Relaxed structures: P21/m TaSe3(10-1) on R-3m RbLuO2(0001)

1 cell of TaSe3(10-1) on 4 of RbLuO2(0001), with [010] along [11-20]; the film is strained by −4.2% and −4.5% in the plane and +4.1% along its normal. The learned potential PET-MAD placed the film on the substrate, for up to three pairs of terminations. DFT then relaxed up to 6 Å on each side of the interface, with the rest of the substrate held and the rest of the film rigid, and the same atoms of each slab alone.

The interface (12 Lu, 24 O, 12 Rb, 24 Se and 8 Ta atoms), relaxed in r2SCAN+rVV10:
80
Lattice="-1.6832 2.9154 0 -10.0993 -5.8308 0 0 0 50.4" pbc="T T F"
Rb -8.508 -2.971 6.837
Rb -3.459 -0.056 6.837
O -6.786 -3.917 8.716
O -1.737 -1.001 8.716
O -10.064 -3.865 8.797
O -5.014 -0.95 8.797
Lu -6.725 -1.937 9.796
Lu -1.675 0.978 9.796
Lu -8.432 -4.866 9.901
Lu -3.382 -1.951 9.901
O -8.401 -2.906 11.025
O -5.076 -2.93 10.988
O -3.351 0.009 11.025
O -0.026 -0.015 10.988
Rb -10.099 -3.887 13.074
Rb -6.733 -3.887 13.074
Rb -5.05 -0.972 13.074
Rb -1.683 -0.972 13.074
O -8.416 -4.859 15.185
O -6.733 -1.944 15.185
O -3.366 -1.944 15.185
O -1.683 0.972 15.185
Lu -8.416 -2.915 16.296
Lu -5.05 -2.915 16.296
Lu -3.366 0 16.296
Lu 0 0 16.296
O -10.099 -3.887 17.408
O -6.733 -3.887 17.408
O -5.05 -0.972 17.408
O -1.683 -0.972 17.408
Rb -8.416 -4.859 19.519
Rb -6.733 -1.944 19.519
Rb -3.366 -1.944 19.519
Rb -1.683 0.972 19.519
O -11.76 -2.904 21.645
O -8.444 -2.933 21.578
O -6.71 0.012 21.604
O -3.383 -0.011 21.585
Lu -8.412 -0.971 22.665
Lu -3.361 1.945 22.703
Lu -10.115 -3.898 22.818
Lu -5.063 -0.981 22.774
O -6.768 -1.966 23.724
O -10.038 -1.91 23.828
O -1.737 0.939 23.765
O -5.019 0.988 23.821
Rb -8.258 -2.827 25.742
Rb -3.378 -0.011 25.791
Se -2.37 2.509 28.005
Se -10.214 -2.016 28.468
Se -8.123 -0.804 29.134
Ta -10.745 -4.268 29.709
Se -2.905 0.255 30.148
Se -5.9 0.477 30.207
Ta -6.622 -1.882 31.018
Se -8.918 -3.206 31.414
Se -1.882 2.789 31.691
Ta -4.178 1.461 32.103
Se -4.902 -0.896 32.919
Se -6.214 -3.588 32.956
Ta -8.477 -4.894 33.404
Se -2.651 0.388 33.955
Se -10.655 -4.229 34.671
Se -8.451 -2.903 35.097
Se -6.915 -0.158 36.485
Se -3.036 -1.748 36.916
Se -2.618 2.371 37.634
Ta -5.209 -1.083 38.184
Se -7.482 -2.398 38.64
Se -10.475 -2.177 38.659
Ta -1.103 1.293 39.475
Se -3.392 -0.026 39.893
Se -6.458 0.14 40.179
Ta -8.743 -1.182 40.59
Se -9.474 -3.544 41.383
Se -2.368 2.508 41.43
Ta -4.641 1.196 41.888
Se -7.245 -2.261 42.447
Se -5.15 -1.042 43.167
Se -2.906 0.255 43.58

The strained slab of P21/m TaSe3(10-1) alone (24 Se and 8 Ta atoms), relaxed in r2SCAN+rVV10:
32
Lattice="-1.6832 2.9154 0 -10.0993 -5.8308 0 0 0 28.8" pbc="T T F"
Se -2.424 2.477 6.642
Se -10.25 -2.038 7.028
Se -6.474 -3.738 7.764
Ta -10.759 -4.275 8.289
Se -2.932 0.241 8.757
Se -5.925 0.464 8.835
Ta -6.646 -1.893 9.621
Se -8.942 -3.216 10.021
Se -1.902 2.775 10.291
Ta -4.198 1.449 10.714
Se -4.918 -0.904 11.539
Se -6.232 -3.597 11.571
Ta -8.499 -4.907 12.013
Se -2.673 0.375 12.563
Se -10.677 -4.242 13.279
Se -8.473 -2.916 13.706
Se -6.937 -0.17 15.093
Se -3.058 -1.761 15.524
Se -2.64 2.359 16.243
Ta -5.232 -1.095 16.792
Se -7.504 -2.41 17.249
Se -10.497 -2.189 17.268
Ta -1.125 1.281 18.084
Se -3.414 -0.039 18.501
Se -6.481 0.128 18.787
Ta -8.766 -1.194 19.198
Se -9.496 -3.556 19.992
Se -2.39 2.496 20.038
Ta -4.663 1.184 20.497
Se -7.267 -2.273 21.055
Se -5.172 -1.054 21.776
Se -2.928 0.242 22.188
